Relaxed structures: F-43m CdSe(110) on R-3m BaTiF6(01-12)

4 cells of CdSe(110) on 3 of BaTiF6(01-12), with [1-10] along [2-201]; the film is strained by +4.1% and −2.4% in the plane and −0.6% along its normal. The learned potential PET-MAD placed the film on the substrate, for up to three pairs of terminations. DFT then relaxed up to 6 Å on each side of the interface, with the rest of the substrate held and the rest of the film rigid, and the same atoms of each slab alone.

The interface (18 Ba, 44 Cd, 108 F, 44 Se and 18 Ti atoms), relaxed in r2SCAN+rVV10:
232
Lattice="4.8692 7.3458 0 -9.7385 7.3458 0 0 0 56" pbc="T T F"
F -6.639 7.351 6.919
F -1.77 7.351 6.919
F 3.099 7.351 6.919
F 0.161 1.454 8.015
F -4.71 5.893 8.014
F 0.159 5.893 8.014
F -4.708 8.8 8.015
F 0.161 8.8 8.015
F -4.71 13.238 8.014
Ti -5.784 7.346 8.479
Ti -0.915 7.346 8.479
Ti 3.955 7.346 8.479
Ba -3.323 3.671 8.829
Ba 1.547 3.671 8.829
Ba -3.323 11.016 8.829
F -7.019 6.064 9.227
F -2.15 6.064 9.227
F 2.719 6.064 9.227
F -7.02 8.627 9.226
F -2.151 8.627 9.226
F 2.718 8.627 9.226
F -0.953 3.671 10.034
F -5.822 11.017 10.034
F -0.953 11.017 10.034
F -5.032 7.35 10.253
F -0.162 7.35 10.253
F 4.707 7.35 10.253
F 0.954 2.392 11.18
F -3.918 4.954 11.179
F 0.951 4.954 11.179
F -3.915 9.738 11.18
F 0.954 9.738 11.18
F -3.918 12.3 11.179
Ba -7.541 7.346 11.661
Ba -2.671 7.346 11.661
Ba 2.198 7.346 11.661
Ti -0.257 3.672 11.808
Ti -5.126 11.018 11.808
Ti -0.257 11.018 11.808
F -1.462 2.387 12.378
F -6.334 4.955 12.377
F -1.465 4.955 12.377
F -6.332 9.733 12.378
F -1.462 9.733 12.378
F -6.334 12.301 12.377
F -5.195 7.346 13.189
F -0.326 7.346 13.189
F 4.543 7.346 13.189
F -4.376 3.673 13.502
F 0.493 3.673 13.502
F -4.376 11.019 13.502
F -3.244 6.052 14.29
F 1.625 6.052 14.29
F -8.113 8.639 14.29
F -3.244 8.639 14.29
F 1.625 8.639 14.29
F -3.244 13.398 14.29
Ba -2.015 3.673 14.908
Ti -9.319 7.346 14.908
Ti -4.45 7.346 14.908
Ti 0.419 7.346 14.908
Ba -6.885 11.019 14.908
Ba -2.015 11.019 14.908
F -0.787 1.294 15.526
F -5.656 6.052 15.526
F -0.787 6.052 15.526
F -5.656 8.639 15.526
F -0.787 8.639 15.526
F -5.656 13.398 15.526
F -4.524 3.673 16.314
F 0.346 3.673 16.314
F -4.524 11.019 16.314
F -8.574 7.346 16.627
F -3.704 7.346 16.627
F 1.165 7.346 16.627
F -2.572 2.379 17.415
F -2.572 4.967 17.415
F 2.297 4.967 17.415
F -7.441 9.725 17.415
F -2.572 9.725 17.415
F -2.572 12.312 17.415
Ti -3.778 3.673 18.033
Ti 1.091 3.673 18.033
Ba -6.213 7.346 18.033
Ba -1.343 7.346 18.033
Ba 3.526 7.346 18.033
Ti -3.778 11.019 18.033
F -0.115 2.379 18.651
F -4.984 4.967 18.651
F -0.115 4.967 18.651
F -4.984 9.725 18.651
F -0.115 9.725 18.651
F -4.984 12.312 18.651
F -8.721 7.346 19.44
F -3.852 7.346 19.44
F 1.017 7.346 19.44
F -3.033 3.673 19.752
F 1.836 3.673 19.752
F -3.033 11.019 19.752
F -1.936 6.027 20.546
F -1.859 8.602 20.536
F -6.808 6.045 20.576
F 2.916 6.059 20.586
F -6.766 8.606 20.567
F 2.939 8.625 20.632
Ti -3.1 7.35 21.14
Ba -5.495 11.044 21.135
Ba -0.694 3.658 21.192
Ti 1.709 7.336 21.16
Ti -7.996 7.352 21.163
Ba -0.679 11.043 21.267
F 0.445 6.1 21.734
F -4.237 8.684 21.739
F -4.409 13.456 21.733
F 0.551 1.315 21.773
F -4.338 6.112 21.792
F 0.538 8.644 21.821
F 1.727 3.815 22.43
F -3.108 11.171 22.575
F -3.18 3.636 22.723
F -7.335 7.251 22.926
F -2.367 7.358 22.89
F 2.362 7.263 22.962
F -6.178 9.632 23.232
F -1.059 4.848 23.597
F -5.996 12.142 23.716
F -6.007 4.963 23.762
F -1.241 9.768 23.772
F -1.399 2.315 23.96
Ba -0.122 7.318 24.197
Ba 4.709 7.272 24.195
Ba -4.972 7.452 24.201
Ti -7.331 10.865 24.152
F 1.196 2.167 24.391
Ti -2.419 3.808 24.448
Ti -2.485 11.104 24.38
F -3.356 5.392 24.61
F -3.712 9.765 24.708
F 1.378 4.868 24.846
F -3.521 12.582 24.88
F 1.23 9.966 25.273
F -6.407 10.189 25.639
F -1.58 4.172 26.06
F -1.821 11.084 26.06
Se -1.726 8.316 27.187
Se 0.611 1.378 27.375
Se -4.509 5.381 27.404
Se 3.044 5.463 27.401
Cd 0.162 10.143 27.515
Cd -2.035 5.796 27.911
Cd -7.02 10.249 27.872
Cd -4.349 13.6 28.154
Cd -2.927 9.442 29.3
Se 1.697 8.941 29.447
Cd -0.621 2.24 29.539
Cd 1.814 6.296 29.545
Se -5.497 8.829 29.523
Se -0.46 4.915 29.726
Cd -5.516 6.148 29.664
Se -2.942 12.165 29.726
Se 0.636 1.319 31.71
Se -4.226 5.083 31.731
Se 3.002 5.097 31.667
Cd -1.772 6.067 31.741
Se -1.829 8.72 31.656
Cd 0.624 9.749 31.73
Cd -6.659 9.76 31.733
Cd -4.261 13.334 31.754
Cd -0.571 2.353 33.858
Se -0.59 5.034 33.856
Cd -5.441 6.026 33.858
Cd 1.863 6.026 33.858
Se -5.459 8.707 33.856
Se 1.845 8.707 33.856
Cd -3.006 9.699 33.858
Se -3.024 12.38 33.856
Se 0.628 1.361 36.004
Se -4.242 5.034 36.004
Se 3.062 5.034 36.004
Cd -1.789 6.026 36.006
Se -1.807 8.707 36.004
Cd -6.658 9.699 36.006
Cd 0.646 9.699 36.006
Cd -4.223 13.372 36.006
Cd -0.571 2.353 38.154
Se -0.59 5.034 38.153
Cd -5.441 6.026 38.154
Cd 1.863 6.026 38.154
Se -5.459 8.707 38.153
Se 1.845 8.707 38.153
Cd -3.006 9.699 38.154
Se -3.024 12.38 38.153
Se 0.628 1.361 40.301
Se -4.242 5.034 40.301
Se 3.062 5.034 40.301
Cd -1.789 6.026 40.303
Se -1.807 8.707 40.301
Cd -6.658 9.699 40.303
Cd 0.646 9.699 40.303
Cd -4.223 13.372 40.303
Se -0.59 5.034 42.45
Se -5.459 8.707 42.45
Se 1.845 8.707 42.45
Se -3.024 12.38 42.45
Cd -0.571 2.353 42.451
Cd -5.441 6.026 42.451
Cd 1.863 6.026 42.451
Cd -3.006 9.699 42.451
Cd -1.808 6.065 44.547
Cd -6.677 9.738 44.547
Cd 0.626 9.738 44.547
Cd -4.243 13.411 44.547
Se 0.603 1.394 44.624
Se -4.266 5.067 44.624
Se 3.038 5.067 44.624
Se -1.831 8.74 44.624
Se -0.6 5.056 46.696
Se -5.469 8.729 46.696
Se 1.835 8.729 46.696
Se -3.035 12.402 46.696
Cd -0.585 2.369 46.841
Cd -5.454 6.042 46.841
Cd 1.849 6.042 46.841
Cd -3.02 9.714 46.841
Cd -2.135 6.374 48.342
Cd -7.005 10.047 48.342
Cd 0.299 10.047 48.342
Cd -4.57 13.72 48.342
Se 0.531 1.507 49.052
Se -4.338 5.18 49.052
Se 2.966 5.18 49.052
Se -1.904 8.853 49.052

The strained slab of F-43m CdSe(110) alone (44 Cd and 44 Se atoms), relaxed in r2SCAN+rVV10:
88
Lattice="4.8692 7.3458 0 -9.7385 7.3458 0 0 0 35.84" pbc="T T F"
Se 0.475 1.536 7.022
Se -4.395 5.212 7.02
Se 2.909 5.208 7.021
Se -1.959 8.883 7.023
Cd -2.195 6.402 7.726
Cd -7.064 10.075 7.727
Cd 0.239 10.077 7.729
Cd -4.63 13.747 7.727
Cd -0.641 2.401 9.232
Cd -5.51 6.076 9.231
Cd 1.792 6.076 9.23
Cd -3.076 9.749 9.232
Se -0.661 5.089 9.374
Se -5.528 8.764 9.375
Se 1.774 8.764 9.376
Se -3.094 12.435 9.375
Se 0.549 1.435 11.448
Se -4.321 5.108 11.447
Se 2.983 5.109 11.447
Se -1.886 8.781 11.447
Cd -1.86 6.103 11.523
Cd -6.729 9.777 11.524
Cd 0.574 9.776 11.524
Cd -4.295 13.448 11.524
Cd -0.621 2.398 13.625
Se -0.64 5.079 13.624
Cd -5.491 6.071 13.625
Cd 1.813 6.071 13.625
Se -5.509 8.752 13.624
Se 1.795 8.752 13.624
Cd -3.056 9.744 13.625
Se -3.074 12.425 13.624
Se 0.578 1.406 15.772
Se -4.292 5.079 15.772
Se 3.012 5.079 15.772
Cd -1.839 6.071 15.773
Se -1.857 8.752 15.772
Cd -6.708 9.744 15.773
Cd 0.596 9.744 15.773
Cd -4.273 13.417 15.773
Cd -0.621 2.398 17.922
Se -0.64 5.079 17.92
Cd -5.491 6.071 17.922
Cd 1.813 6.071 17.922
Se -5.509 8.752 17.92
Se 1.795 8.752 17.92
Cd -3.056 9.744 17.922
Se -3.074 12.425 17.92
Se 0.578 1.406 20.069
Se -4.292 5.079 20.069
Se 3.012 5.079 20.069
Cd -1.839 6.071 20.07
Se -1.857 8.752 20.069
Cd -6.708 9.744 20.07
Cd 0.596 9.744 20.07
Cd -4.273 13.417 20.07
Cd -0.621 2.398 22.218
Se -0.64 5.079 22.217
Cd -5.491 6.071 22.218
Cd 1.813 6.071 22.218
Se -5.509 8.752 22.217
Se 1.795 8.752 22.217
Cd -3.056 9.744 22.218
Se -3.074 12.425 22.217
Cd -1.858 6.11 24.314
Cd -6.727 9.783 24.314
Cd 0.576 9.783 24.314
Cd -4.293 13.456 24.314
Se 0.553 1.439 24.391
Se -4.316 5.112 24.391
Se 2.988 5.112 24.391
Se -1.881 8.785 24.391
Se -0.65 5.101 26.464
Se -5.519 8.774 26.464
Se 1.785 8.774 26.464
Se -3.085 12.447 26.464
Cd -0.635 2.414 26.609
Cd -5.504 6.087 26.609
Cd 1.799 6.087 26.609
Cd -3.07 9.76 26.609
Cd -2.185 6.419 28.109
Cd -7.055 10.092 28.109
Cd 0.249 10.092 28.109
Cd -4.62 13.765 28.109
Se 0.481 1.552 28.82
Se -4.388 5.225 28.82
Se 2.916 5.225 28.82
Se -1.954 8.898 28.82
